Relaxed point defects in Te4Ca2SnSr (R-3m)

Each is one defect in a periodic cell, named by the atoms that it adds and removes. Nearby atoms may have rearranged, and its site needn't be the most stable one. Unless it was free, the lattice is the bulk crystal's, which may come from another functional.

One Te vacancy (Ca28Sn14Sr14Te55, charge +2), relaxed in r2SCAN+rVV10:
111
Lattice="-2.2738 -11.8149 0 -11.3689 -3.9383 0 -2.2738 -1.3128 -29.7326" pbc="T T T"
Sn -11.373 -11.817 -28.031
Sn -13.625 -7.987 -27.865
Sn -4.622 -7.91 -27.941
Sn -9.086 -7.789 -27.933
Sn -6.763 -3.973 -27.948
Sn -13.569 -15.69 -27.849
Sn -6.922 -11.774 -27.834
Te -11.48 -14.492 -26.147
Te -9.019 -10.549 -26.143
Te -4.545 -10.477 -26.086
Te -13.643 -10.379 -26.15
Te -11.368 -6.571 -26.083
Te -6.833 -6.548 -26.101
Te -4.568 -2.609 -26.099
Ca -13.666 -13.131 -24.208
Ca -9.085 -13.135 -24.214
Ca -11.37 -9.163 -24.209
Ca -6.807 -9.176 -24.214
Ca -9.114 -5.274 -24.211
Ca -4.568 -5.222 -24.216
Ca -2.277 -1.308 -24.227
Te -13.649 -15.753 -22.466
Te -11.371 -11.811 -22.505
Te -6.819 -11.813 -22.472
Te -13.647 -7.866 -22.467
Te -9.093 -7.887 -22.464
Te -4.544 -7.857 -22.474
Te -6.839 -3.933 -22.473
Sr -11.373 -14.435 -20.444
Sr -13.64 -10.499 -20.444
Sr -9.095 -10.507 -20.444
Sr -4.548 -10.495 -20.44
Sr -11.369 -6.564 -20.436
Sr -6.823 -6.56 -20.44
Sr -4.554 -2.623 -20.438
Te -13.643 -13.125 -18.482
Te -9.099 -13.126 -18.48
Te -11.367 -9.191 -18.484
Te -6.822 -9.188 -18.483
Te -4.546 -5.251 -18.483
Te -9.095 -5.246 -18.483
Te -2.275 -1.311 -18.483
Ca -13.643 -15.753 -16.67
Ca -11.37 -11.814 -16.668
Ca -6.82 -11.814 -16.669
Ca -9.095 -7.872 -16.67
Ca -4.549 -7.877 -16.669
Ca -6.819 -3.939 -16.669
Ca -2.276 -3.938 -16.67
Te -11.371 -14.441 -14.869
Te -9.095 -10.501 -14.871
Te -4.547 -10.503 -14.868
Te -11.37 -6.564 -14.869
Te -6.822 -6.564 -14.865
Te -2.273 -6.564 -14.868
Te -4.548 -2.626 -14.865
Ca -13.642 -13.128 -13.067
Ca -9.098 -13.126 -13.068
Ca -11.368 -9.189 -13.069
Ca -6.821 -9.193 -13.068
Ca -9.098 -5.251 -13.068
Ca -4.547 -5.253 -13.069
Ca -2.274 -1.313 -13.067
Te -13.642 -15.754 -11.254
Te -11.37 -11.815 -11.254
Te -6.823 -11.82 -11.254
Te -9.095 -7.876 -11.256
Te -4.55 -7.876 -11.254
Te -6.82 -3.94 -11.259
Te -2.274 -3.943 -11.256
Sr -11.364 -14.443 -9.3
Sr -9.095 -10.505 -9.298
Sr -4.548 -10.502 -9.302
Sr -11.37 -6.57 -9.299
Sr -6.821 -6.559 -9.294
Sr -2.278 -6.568 -9.295
Sr -4.544 -2.632 -9.294
Te -9.078 -13.134 -7.266
Te -11.375 -9.208 -7.266
Te -6.825 -9.18 -7.274
Te -2.271 -9.199 -7.271
Te -9.099 -5.253 -7.265
Te -2.269 -1.312 -7.272
Te -4.545 -5.255 -7.233
Ca -13.641 -15.758 -5.513
Ca -11.35 -11.845 -5.524
Ca -6.805 -11.793 -5.527
Ca -9.111 -7.891 -5.525
Ca -4.549 -7.903 -5.53
Ca -6.833 -3.931 -5.523
Ca -2.252 -3.934 -5.531
Te -4.551 -10.494 -3.659
Te -11.372 -6.59 -3.651
Te -11.353 -14.459 -3.641
Te -9.087 -10.52 -3.639
Te -2.276 -6.686 -3.591
Te -6.9 -6.518 -3.595
Te -4.438 -2.573 -3.592
Sn -2.298 -9.083 -1.875
Sn -9.002 -5.297 -1.902
Sn -2.352 -1.381 -1.888
Sn -9.161 -13.098 -1.792
Sn -6.837 -9.28 -1.807
Sn -11.298 -9.162 -1.798
Sn -4.55 -5.25 -1.708
Te -11.362 -11.794 0.002
Te -6.848 -11.819 -0.002
Te -9.081 -7.919 -0.004
Te -4.567 -7.836 -0.002
Te -2.285 -3.963 -0.01
Te -6.799 -3.935 -0.005

One Te vacancy (Ca28Sn14Sr14Te55, charge -2), relaxed in r2SCAN+rVV10:
111
Lattice="-2.2738 -11.8149 0 -11.3689 -3.9383 0 -2.2738 -1.3128 -29.7326" pbc="T T T"
Sn -2.308 -1.462 -29.611
Sn -13.629 -8.026 -28.206
Sn -13.756 -15.797 -28.112
Sn -6.781 -11.836 -28.084
Sn -11.456 -11.884 -28.018
Sn -4.567 -7.978 -28.014
Sn -9.061 -7.939 -27.969
Sn -6.848 -3.868 -27.905
Te -13.655 -10.377 -26.12
Te -4.534 -10.409 -26.069
Te -11.382 -6.483 -26.075
Te -6.817 -6.486 -26.095
Te -4.589 -2.582 -26.073
Te -11.326 -14.34 -26.048
Te -9.109 -10.387 -26.047
Ca -13.633 -13.067 -24.303
Ca -9.075 -13.036 -24.304
Ca -11.368 -9.092 -24.316
Ca -6.83 -9.119 -24.306
Ca -9.116 -5.199 -24.325
Ca -4.568 -5.174 -24.303
Ca -2.288 -1.266 -24.335
Te -13.649 -15.696 -22.469
Te -6.808 -11.75 -22.452
Te -11.377 -11.742 -22.465
Te -4.54 -7.809 -22.468
Te -6.835 -3.881 -22.458
Te -2.282 -3.875 -22.459
Te -9.094 -7.806 -22.446
Sr -11.375 -14.381 -20.516
Sr -13.644 -10.444 -20.508
Sr -9.092 -10.45 -20.515
Sr -4.543 -10.445 -20.509
Sr -11.374 -6.506 -20.51
Sr -6.819 -6.508 -20.507
Sr -4.554 -2.569 -20.511
Te -13.642 -13.078 -18.486
Te -9.097 -13.08 -18.489
Te -11.364 -9.143 -18.491
Te -6.82 -9.142 -18.488
Te -9.096 -5.201 -18.491
Te -4.551 -5.2 -18.486
Te -2.275 -1.266 -18.488
Ca -13.643 -15.713 -16.701
Ca -11.368 -11.774 -16.7
Ca -6.819 -11.776 -16.704
Ca -9.096 -7.835 -16.702
Ca -4.548 -7.833 -16.7
Ca -6.825 -3.896 -16.699
Ca -2.273 -3.898 -16.702
Te -11.369 -14.407 -14.879
Te -9.089 -10.47 -14.883
Te -4.548 -10.469 -14.88
Te -11.37 -6.531 -14.879
Te -6.824 -6.529 -14.88
Te -2.273 -6.529 -14.881
Te -4.549 -2.588 -14.881
Ca -13.641 -13.099 -13.06
Ca -9.094 -13.1 -13.056
Ca -11.367 -9.164 -13.062
Ca -6.82 -9.161 -13.058
Ca -9.096 -5.223 -13.059
Ca -4.549 -5.225 -13.061
Ca -2.277 -1.287 -13.057
Te -13.645 -15.729 -11.278
Te -11.368 -11.792 -11.275
Te -6.818 -11.79 -11.273
Te -9.097 -7.855 -11.277
Te -4.545 -7.852 -11.276
Te -6.823 -3.92 -11.276
Te -2.276 -3.921 -11.274
Sr -11.366 -14.43 -9.257
Sr -4.546 -10.481 -9.252
Sr -11.372 -6.553 -9.254
Sr -9.093 -10.486 -9.248
Sr -6.821 -6.548 -9.249
Sr -2.271 -6.549 -9.246
Sr -4.552 -2.611 -9.244
Te -9.105 -13.112 -7.305
Te -11.363 -9.18 -7.295
Te -6.814 -9.179 -7.297
Te -2.263 -9.186 -7.297
Te -9.108 -5.248 -7.303
Te -4.547 -5.246 -7.307
Te -2.262 -1.294 -7.303
Ca -9.078 -7.863 -5.461
Ca -6.849 -3.935 -5.452
Ca -13.63 -15.726 -5.414
Ca -11.382 -11.829 -5.421
Ca -6.806 -11.825 -5.447
Ca -4.501 -7.901 -5.426
Ca -2.282 -3.925 -5.45
Te -11.354 -14.442 -3.653
Te -9.087 -10.487 -3.688
Te -4.566 -10.536 -3.656
Te -11.349 -6.566 -3.686
Te -6.748 -6.586 -3.69
Te -2.263 -6.517 -3.678
Te -4.596 -2.653 -3.698
Sn -9.154 -13.242 -1.874
Sn -11.409 -9.266 -1.894
Sn -6.698 -9.279 -1.895
Sn -4.557 -5.356 -1.91
Sn -9.218 -5.159 -1.67
Sn -2.155 -1.314 -1.699
Te -11.372 -11.809 -0.023
Te -6.805 -11.788 -0.025
Te -9.1 -7.871 -0.038
Te -4.537 -7.878 -0.024
Te -6.827 -3.913 -0.018
Te -2.255 -3.939 -0.002

One Te vacancy (Ca28Sn14Sr14Te55, charge +1, atomic moments summing to 0.4 μB), relaxed in r2SCAN+rVV10:
111
Lattice="-2.2738 -11.8149 0 -11.3689 -3.9383 0 -2.2738 -1.3128 -29.7326" pbc="T T T"
Sn -11.378 -11.816 -27.997
Sn -4.59 -7.891 -27.951
Sn -6.792 -3.954 -27.952
Sn -13.649 -15.756 -27.939
Sn -6.821 -11.815 -27.91
Sn -13.626 -7.882 -27.94
Sn -9.088 -7.826 -27.942
Te -11.467 -14.483 -26.159
Te -9.029 -10.544 -26.151
Te -13.645 -10.393 -26.159
Te -4.55 -10.486 -26.095
Te -11.375 -6.564 -26.086
Te -6.833 -6.55 -26.097
Te -4.552 -2.608 -26.103
Ca -13.658 -13.114 -24.258
Ca -9.101 -13.138 -24.263
Ca -11.361 -9.178 -24.256
Ca -4.559 -5.231 -24.253
Ca -6.817 -9.182 -24.25
Ca -9.111 -5.259 -24.249
Ca -2.277 -1.307 -24.248
Te -13.646 -15.744 -22.473
Te -11.37 -11.811 -22.498
Te -6.828 -11.815 -22.477
Te -13.642 -7.875 -22.472
Te -9.094 -7.88 -22.469
Te -4.548 -7.864 -22.477
Te -6.832 -3.934 -22.478
Sr -11.37 -14.434 -20.466
Sr -13.64 -10.501 -20.466
Sr -9.095 -10.504 -20.465
Sr -4.551 -10.498 -20.465
Sr -11.369 -6.561 -20.462
Sr -6.823 -6.561 -20.464
Sr -4.55 -2.624 -20.464
Te -13.645 -13.127 -18.484
Te -9.096 -13.126 -18.482
Te -11.368 -9.189 -18.484
Te -6.822 -9.186 -18.482
Te -4.547 -5.252 -18.484
Te -9.093 -5.246 -18.483
Te -2.275 -1.311 -18.484
Ca -13.643 -15.754 -16.678
Ca -11.37 -11.814 -16.677
Ca -6.82 -11.814 -16.678
Ca -9.096 -7.873 -16.677
Ca -4.549 -7.877 -16.676
Ca -6.819 -3.938 -16.676
Ca -2.276 -3.938 -16.678
Te -11.372 -14.441 -14.87
Te -9.095 -10.501 -14.871
Te -4.548 -10.503 -14.869
Te -11.37 -6.564 -14.869
Te -6.823 -6.564 -14.865
Te -2.276 -6.564 -14.869
Te -4.548 -2.626 -14.866
Ca -13.643 -13.129 -13.061
Ca -9.098 -13.127 -13.062
Ca -11.369 -9.189 -13.062
Ca -6.821 -9.193 -13.061
Ca -9.098 -5.252 -13.06
Ca -4.548 -5.252 -13.06
Ca -2.276 -1.313 -13.06
Te -13.644 -15.755 -11.255
Te -11.371 -11.815 -11.256
Te -6.824 -11.818 -11.254
Te -9.095 -7.879 -11.256
Te -4.548 -7.878 -11.254
Te -6.821 -3.939 -11.258
Te -2.274 -3.941 -11.254
Sr -11.368 -14.443 -9.275
Sr -9.096 -10.505 -9.274
Sr -4.548 -10.505 -9.276
Sr -11.367 -6.568 -9.274
Sr -6.822 -6.562 -9.273
Sr -2.277 -6.567 -9.273
Sr -4.548 -2.631 -9.273
Te -9.086 -13.133 -7.26
Te -11.372 -9.202 -7.262
Te -6.821 -9.188 -7.269
Te -2.277 -9.192 -7.266
Te -9.091 -5.253 -7.262
Te -2.273 -1.323 -7.265
Te -4.547 -5.254 -7.241
Ca -13.642 -15.759 -5.491
Ca -11.36 -11.836 -5.486
Ca -6.808 -11.808 -5.489
Ca -9.101 -7.886 -5.49
Ca -4.557 -7.889 -5.482
Ca -2.261 -3.952 -5.481
Ca -6.818 -3.929 -5.475
Te -4.543 -10.503 -3.651
Te -11.368 -14.461 -3.636
Te -9.086 -10.516 -3.642
Te -2.274 -6.672 -3.58
Te -11.369 -6.58 -3.645
Te -6.89 -6.524 -3.589
Te -4.451 -2.584 -3.578
Sn -9.129 -13.115 -1.788
Sn -11.33 -9.177 -1.788
Sn -6.832 -9.242 -1.797
Sn -2.295 -9.184 -1.799
Sn -9.099 -5.255 -1.829
Sn -2.269 -1.312 -1.796
Sn -4.543 -5.251 -1.74
Te -11.37 -11.806 0
Te -6.834 -11.82 -0.003
Te -9.086 -7.905 -0.005
Te -4.56 -7.849 -0.001
Te -6.811 -3.934 -0.003
Te -2.275 -3.948 -0.005

One Te vacancy (Ca28Sn14Sr14Te55, charge -1, atomic moments summing to 0.6 μB), relaxed in r2SCAN+rVV10:
111
Lattice="-2.2738 -11.8149 0 -11.3689 -3.9383 0 -2.2738 -1.3128 -29.7326" pbc="T T T"
Sn -2.328 -1.468 -29.607
Sn -13.686 -15.814 -28.107
Sn -6.844 -11.851 -28.068
Sn -13.616 -8.043 -28.146
Sn -11.455 -11.89 -28.045
Sn -9.059 -7.962 -27.969
Sn -4.597 -7.991 -28.018
Sn -6.817 -3.899 -27.894
Te -13.639 -10.304 -26.166
Te -11.363 -14.361 -26.084
Te -9.086 -10.41 -26.059
Te -4.542 -10.4 -26.076
Te -11.39 -6.482 -26.099
Te -6.817 -6.486 -26.102
Te -4.59 -2.588 -26.103
Ca -13.643 -13.075 -24.294
Ca -9.092 -13.053 -24.295
Ca -11.35 -9.086 -24.299
Ca -6.819 -9.122 -24.291
Ca -9.116 -5.206 -24.31
Ca -4.575 -5.172 -24.287
Ca -2.288 -1.25 -24.32
Te -13.65 -15.694 -22.481
Te -6.813 -11.757 -22.465
Te -11.382 -11.743 -22.49
Te -9.088 -7.809 -22.456
Te -4.534 -7.803 -22.48
Te -6.838 -3.878 -22.472
Te -2.282 -3.87 -22.48
Sr -11.374 -14.38 -20.506
Sr -9.095 -10.451 -20.507
Sr -13.64 -10.438 -20.501
Sr -4.545 -10.443 -20.501
Sr -11.372 -6.508 -20.5
Sr -6.817 -6.505 -20.497
Sr -4.552 -2.572 -20.501
Te -13.641 -13.074 -18.495
Te -9.097 -13.08 -18.495
Te -11.362 -9.141 -18.496
Te -6.82 -9.141 -18.496
Te -9.094 -5.199 -18.494
Te -4.548 -5.199 -18.492
Te -2.276 -1.264 -18.493
Ca -13.642 -15.71 -16.7
Ca -11.367 -11.771 -16.698
Ca -6.82 -11.773 -16.701
Ca -9.094 -7.834 -16.7
Ca -4.547 -7.832 -16.698
Ca -6.822 -3.894 -16.697
Ca -2.272 -3.896 -16.699
Te -11.368 -14.405 -14.88
Te -9.09 -10.467 -14.882
Te -4.548 -10.466 -14.88
Te -11.368 -6.53 -14.88
Te -6.824 -6.528 -14.88
Te -2.272 -6.527 -14.881
Te -4.548 -2.587 -14.881
Ca -13.64 -13.098 -13.061
Ca -9.094 -13.098 -13.059
Ca -11.366 -9.163 -13.061
Ca -6.82 -9.159 -13.06
Ca -9.097 -5.221 -13.06
Ca -4.547 -5.223 -13.063
Ca -2.275 -1.285 -13.059
Te -13.644 -15.729 -11.271
Te -11.366 -11.792 -11.268
Te -6.819 -11.789 -11.268
Te -9.096 -7.854 -11.271
Te -4.544 -7.85 -11.271
Te -6.821 -3.919 -11.27
Te -2.274 -3.92 -11.27
Sr -11.369 -14.428 -9.264
Sr -9.09 -10.485 -9.258
Sr -4.546 -10.479 -9.26
Sr -11.369 -6.551 -9.262
Sr -6.82 -6.548 -9.256
Sr -2.268 -6.549 -9.256
Sr -4.547 -2.611 -9.253
Te -9.103 -13.116 -7.287
Te -11.359 -9.184 -7.286
Te -6.814 -9.178 -7.283
Te -2.265 -9.185 -7.278
Te -9.102 -5.241 -7.29
Te -4.544 -5.248 -7.291
Te -2.26 -1.292 -7.293
Ca -6.806 -11.821 -5.463
Ca -9.087 -7.865 -5.472
Ca -6.831 -3.937 -5.462
Ca -2.27 -3.927 -5.465
Ca -13.633 -15.732 -5.43
Ca -11.385 -11.822 -5.437
Ca -4.513 -7.901 -5.434
Te -9.096 -10.5 -3.669
Te -11.354 -6.558 -3.678
Te -6.764 -6.581 -3.666
Te -2.276 -6.513 -3.663
Te -4.558 -2.643 -3.662
Te -11.336 -14.444 -3.639
Te -4.579 -10.552 -3.627
Sn -9.176 -13.23 -1.875
Sn -11.404 -9.251 -1.89
Sn -6.724 -9.259 -1.91
Sn -4.515 -5.371 -1.901
Sn -9.167 -5.128 -1.696
Sn -2.235 -1.307 -1.742
Te -11.368 -11.814 -0.026
Te -6.794 -11.788 -0.022
Te -9.101 -7.871 -0.03
Te -4.541 -7.895 -0.022
Te -6.855 -3.926 -0.009
Te -2.263 -3.941 0

One Te vacancy (Ca28Sn14Sr14Te55, charge -3, atomic moments summing to 0.5 μB), relaxed in r2SCAN+rVV10:
111
Lattice="-2.2738 -11.8149 0 -11.3689 -3.9383 0 -2.2738 -1.3128 -29.7326" pbc="T T T"
Sn -13.638 -7.729 -28.192
Sn -13.773 -15.803 -28.116
Sn -6.742 -11.843 -28.111
Sn -11.469 -11.826 -28.011
Sn -9.05 -7.982 -28.004
Sn -4.52 -7.899 -27.995
Sn -6.867 -3.892 -27.94
Te -13.668 -10.483 -26.077
Te -4.551 -10.452 -26.063
Te -11.402 -6.497 -26.067
Te -6.825 -6.51 -26.073
Te -4.565 -2.597 -26.065
Te -11.316 -14.371 -26.041
Te -9.11 -10.407 -26.036
Ca -13.634 -13.096 -24.333
Ca -9.076 -13.054 -24.33
Ca -11.394 -9.129 -24.349
Ca -6.83 -9.14 -24.323
Ca -9.115 -5.204 -24.346
Ca -4.55 -5.213 -24.332
Ca -2.291 -1.274 -24.336
Te -13.647 -15.714 -22.456
Te -11.371 -11.762 -22.456
Te -9.105 -7.82 -22.454
Te -4.546 -7.835 -22.451
Te -6.825 -3.893 -22.463
Te -2.28 -3.894 -22.452
Te -6.816 -11.764 -22.442
Sr -11.369 -14.395 -20.53
Sr -13.642 -10.459 -20.522
Sr -9.098 -10.454 -20.527
Sr -4.543 -10.458 -20.517
Sr -11.373 -6.521 -20.52
Sr -6.824 -6.519 -20.526
Sr -4.554 -2.583 -20.523
Te -13.639 -13.085 -18.484
Te -9.097 -13.085 -18.486
Te -11.367 -9.15 -18.485
Te -6.821 -9.149 -18.488
Te -9.093 -5.209 -18.488
Te -4.55 -5.208 -18.488
Te -2.276 -1.274 -18.485
Ca -13.641 -15.715 -16.707
Ca -11.367 -11.777 -16.703
Ca -6.82 -11.777 -16.708
Ca -9.096 -7.838 -16.708
Ca -4.548 -7.835 -16.707
Ca -6.822 -3.9 -16.706
Ca -2.275 -3.902 -16.707
Te -11.368 -14.409 -14.878
Te -9.089 -10.469 -14.881
Te -4.548 -10.468 -14.88
Te -11.37 -6.531 -14.878
Te -6.824 -6.53 -14.879
Te -2.274 -6.53 -14.879
Te -4.549 -2.589 -14.881
Ca -13.641 -13.099 -13.055
Ca -9.093 -13.099 -13.052
Ca -11.367 -9.164 -13.056
Ca -6.819 -9.159 -13.053
Ca -9.097 -5.222 -13.054
Ca -4.548 -5.224 -13.056
Ca -2.277 -1.286 -13.052
Te -13.645 -15.73 -11.277
Te -11.366 -11.794 -11.274
Te -6.819 -11.788 -11.272
Te -9.096 -7.854 -11.278
Te -4.544 -7.851 -11.276
Te -6.822 -3.919 -11.275
Te -2.275 -3.92 -11.275
Sr -11.369 -14.433 -9.241
Sr -9.091 -10.484 -9.235
Sr -4.544 -10.481 -9.237
Sr -11.371 -6.553 -9.239
Sr -6.82 -6.552 -9.234
Sr -2.265 -6.55 -9.236
Sr -4.548 -2.611 -9.233
Te -9.106 -13.116 -7.31
Te -11.363 -9.18 -7.299
Te -6.809 -9.184 -7.3
Te -2.263 -9.183 -7.298
Te -4.538 -5.251 -7.315
Te -9.106 -5.248 -7.307
Te -2.264 -1.294 -7.307
Ca -13.634 -15.721 -5.387
Ca -11.385 -11.824 -5.398
Ca -6.815 -11.832 -5.428
Ca -9.073 -7.869 -5.439
Ca -4.495 -7.904 -5.395
Ca -6.839 -3.956 -5.438
Ca -2.279 -3.925 -5.432
Te -11.337 -14.446 -3.682
Te -9.094 -10.499 -3.692
Te -4.578 -10.533 -3.669
Te -11.35 -6.562 -3.697
Te -6.754 -6.61 -3.697
Te -2.257 -6.514 -3.681
Te -4.598 -2.667 -3.709
Sn -9.122 -13.222 -1.855
Sn -4.541 -5.304 -1.856
Sn -11.431 -9.272 -1.827
Sn -6.74 -9.218 -1.843
Sn -9.257 -5.148 -1.711
Sn -2.143 -1.218 -1.713
Te -11.365 -11.798 -0.02
Te -6.818 -11.803 -0.027
Sn -2.29 -11.775 -0.038
Te -9.104 -7.865 -0.022
Te -4.546 -7.881 -0.023
Te -6.816 -3.92 -0.018
Te -2.26 -3.939 -0.002

One Sr vacancy (Ca28Sn14Sr13Te56, charge -2), relaxed in r2SCAN+rVV10:
111
Lattice="-2.2738 -11.8149 0 -11.3689 -3.9383 0 -2.2738 -1.3128 -29.7326" pbc="T T T"
Sn -13.63 -15.744 -27.899
Sn -11.374 -11.808 -27.9
Sn -6.818 -11.809 -27.904
Sn -13.641 -7.87 -27.903
Sn -9.09 -7.873 -27.897
Sn -4.538 -7.884 -27.901
Sn -6.814 -3.937 -27.905
Te -11.378 -14.416 -26.111
Te -13.66 -10.497 -26.108
Te -9.114 -10.493 -26.111
Te -4.545 -10.489 -26.109
Te -6.819 -6.557 -26.113
Te -11.379 -6.541 -26.114
Te -4.558 -2.612 -26.118
Ca -13.647 -13.121 -24.221
Ca -9.069 -13.137 -24.174
Ca -11.382 -9.169 -24.209
Ca -6.836 -9.194 -24.21
Ca -9.085 -5.246 -24.213
Ca -4.55 -5.209 -24.175
Ca -2.308 -1.323 -24.176
Te -13.637 -15.739 -22.473
Te -11.382 -11.808 -22.471
Te -6.822 -11.798 -22.511
Te -13.636 -7.873 -22.507
Te -4.549 -7.883 -22.47
Te -6.832 -3.938 -22.513
Te -9.099 -7.871 -22.446
Sr -11.283 -14.438 -20.461
Sr -9.05 -10.571 -20.466
Sr -4.587 -10.572 -20.46
Sr -13.685 -10.427 -20.461
Sr -11.452 -6.558 -20.465
Sr -6.78 -6.488 -20.465
Te -13.639 -13.126 -18.51
Te -11.352 -9.188 -18.48
Te -6.825 -9.172 -18.479
Te -9.104 -5.261 -18.48
Te -9.095 -13.122 -18.446
Te -4.544 -5.254 -18.447
Te -2.272 -1.31 -18.447
Ca -6.818 -11.847 -16.751
Ca -6.788 -3.921 -16.753
Ca -2.303 -3.92 -16.752
Ca -13.664 -15.752 -16.723
Ca -11.354 -11.831 -16.722
Ca -9.093 -7.873 -16.701
Ca -4.534 -7.856 -16.722
Te -11.369 -14.453 -14.851
Te -13.628 -10.497 -14.854
Te -9.087 -10.496 -14.855
Te -4.552 -10.492 -14.851
Te -11.367 -6.568 -14.855
Te -6.827 -6.561 -14.853
Te -4.544 -2.624 -14.845
Ca -13.638 -13.126 -13.082
Ca -9.096 -13.125 -13.082
Ca -11.363 -9.187 -13.08
Ca -6.82 -9.186 -13.078
Ca -9.097 -5.254 -13.078
Ca -4.545 -5.253 -13.082
Ca -2.27 -1.31 -13.08
Te -13.643 -15.752 -11.24
Te -11.364 -11.814 -11.243
Te -6.819 -11.816 -11.243
Te -9.095 -7.878 -11.239
Te -4.544 -7.876 -11.242
Te -6.82 -3.94 -11.244
Te -2.27 -3.938 -11.243
Sr -11.366 -14.442 -9.274
Sr -9.091 -10.504 -9.273
Sr -4.546 -10.503 -9.272
Sr -11.366 -6.564 -9.272
Sr -6.82 -6.566 -9.272
Sr -2.27 -6.565 -9.274
Sr -4.546 -2.627 -9.274
Te -9.092 -13.132 -7.27
Te -11.364 -9.193 -7.274
Te -6.818 -9.194 -7.27
Te -2.27 -9.192 -7.274
Te -9.092 -5.253 -7.271
Te -4.543 -5.255 -7.273
Te -2.271 -1.317 -7.272
Ca -13.636 -15.759 -5.468
Ca -11.363 -11.82 -5.467
Ca -6.813 -11.823 -5.464
Ca -9.087 -7.883 -5.464
Ca -4.54 -7.882 -5.466
Ca -6.814 -3.946 -5.466
Ca -2.266 -3.945 -5.466
Te -11.359 -14.452 -3.664
Te -9.087 -10.514 -3.659
Te -4.537 -10.513 -3.659
Te -11.359 -6.574 -3.658
Te -6.811 -6.574 -3.656
Te -2.266 -6.576 -3.658
Te -4.537 -2.639 -3.657
Sn -9.092 -13.139 -1.779
Sn -11.369 -9.197 -1.78
Sn -6.821 -9.197 -1.778
Sn -2.272 -9.199 -1.781
Sn -9.094 -5.26 -1.778
Sn -4.548 -5.258 -1.778
Sn -2.272 -1.319 -1.774
Te -11.368 -11.818 -0.016
Te -6.82 -11.812 -0.007
Te -9.098 -7.876 -0.012
Te -4.547 -7.881 -0.011
Te -11.366 -3.943 -0.009
Te -6.819 -3.94 -0.011
Te -2.276 -3.939 -0.01

One Ca vacancy (Ca27Sn14Sr14Te56, charge -2), relaxed in r2SCAN+rVV10:
111
Lattice="-2.2738 -11.8149 0 -11.3689 -3.9383 0 -2.2738 -1.3128 -29.7326" pbc="T T T"
Sn -13.656 -15.77 -27.882
Sn -11.367 -11.809 -27.929
Sn -6.793 -11.819 -27.879
Sn -13.642 -7.848 -27.879
Sn -4.56 -7.984 -27.845
Sn -9.185 -7.792 -27.833
Sn -6.707 -3.885 -27.84
Te -11.365 -14.42 -26.089
Te -13.653 -10.509 -26.088
Te -9.12 -10.487 -26.089
Te -4.553 -10.459 -26.124
Te -11.361 -6.561 -26.111
Te -6.83 -6.549 -26.063
Te -4.579 -2.631 -26.115
Ca -13.65 -13.169 -24.241
Ca -9.059 -13.103 -24.243
Ca -11.413 -9.159 -24.244
Ca -6.822 -9.233 -24.25
Ca -9.141 -5.226 -24.249
Ca -4.515 -5.221 -24.247
Te -13.616 -15.736 -22.454
Te -11.369 -11.813 -22.466
Te -6.851 -11.798 -22.455
Te -9.094 -7.865 -22.469
Te -4.559 -7.879 -22.467
Te -6.816 -3.941 -22.467
Te -13.646 -7.914 -22.448
Sr -4.548 -10.544 -20.552
Sr -11.406 -6.543 -20.554
Sr -4.511 -2.604 -20.553
Sr -11.368 -14.443 -20.494
Sr -13.645 -10.506 -20.493
Sr -9.093 -10.499 -20.497
Sr -6.821 -6.564 -20.492
Te -13.65 -13.137 -18.471
Te -9.082 -13.13 -18.473
Te -11.371 -9.177 -18.475
Te -6.81 -9.19 -18.476
Te -9.099 -5.264 -18.479
Te -4.552 -5.243 -18.477
Te -2.272 -1.316 -18.472
Ca -13.641 -15.762 -16.705
Ca -11.367 -11.815 -16.711
Ca -6.814 -11.814 -16.704
Ca -9.092 -7.88 -16.706
Ca -4.546 -7.875 -16.704
Ca -6.822 -3.941 -16.706
Ca -2.277 -3.938 -16.704
Te -11.371 -14.443 -14.869
Te -13.639 -10.505 -14.866
Te -9.093 -10.505 -14.868
Te -4.544 -10.503 -14.863
Te -11.367 -6.568 -14.866
Te -6.821 -6.565 -14.862
Te -4.545 -2.626 -14.864
Ca -13.639 -13.13 -13.063
Ca -9.095 -13.13 -13.065
Ca -11.366 -9.191 -13.064
Ca -6.819 -9.193 -13.063
Ca -9.096 -5.253 -13.063
Ca -4.546 -5.254 -13.064
Ca -2.272 -1.314 -13.062
Te -13.642 -15.754 -11.258
Te -11.366 -11.818 -11.262
Te -6.821 -11.817 -11.259
Te -9.094 -7.878 -11.261
Te -4.544 -7.881 -11.259
Te -6.821 -3.942 -11.262
Te -2.271 -3.941 -11.262
Sr -11.365 -14.443 -9.254
Sr -9.092 -10.505 -9.255
Sr -4.545 -10.505 -9.251
Sr -11.367 -6.568 -9.253
Sr -6.82 -6.568 -9.254
Sr -2.271 -6.568 -9.255
Sr -4.546 -2.63 -9.256
Te -9.088 -13.132 -7.285
Te -11.366 -9.197 -7.288
Te -6.818 -9.195 -7.286
Te -2.268 -9.194 -7.288
Te -9.093 -5.256 -7.286
Te -4.545 -5.254 -7.289
Te -2.271 -1.318 -7.287
Ca -13.637 -15.761 -5.45
Ca -11.358 -11.822 -5.451
Ca -4.54 -7.878 -5.454
Ca -6.814 -3.947 -5.453
Ca -2.272 -3.948 -5.454
Ca -6.811 -11.821 -5.447
Ca -9.091 -7.889 -5.45
Te -11.354 -14.458 -3.682
Te -9.085 -10.516 -3.671
Te -4.538 -10.496 -3.685
Te -11.373 -6.586 -3.68
Te -6.815 -6.573 -3.67
Te -2.262 -6.577 -3.675
Te -4.541 -2.639 -3.672
Sn -9.102 -13.143 -1.757
Sn -11.375 -9.18 -1.762
Sn -6.808 -9.198 -1.757
Sn -2.308 -9.181 -1.767
Sn -9.058 -5.235 -1.769
Sn -2.271 -1.359 -1.766
Sn -4.546 -5.263 -1.739
Te -11.366 -11.821 -0.006
Te -6.821 -11.809 -0.005
Te -9.099 -7.88 -0.008
Te -4.533 -7.894 -0.016
Te -6.845 -3.953 -0.025
Te -2.267 -3.906 -0.026
Te -0.002 -0.001 -0.001
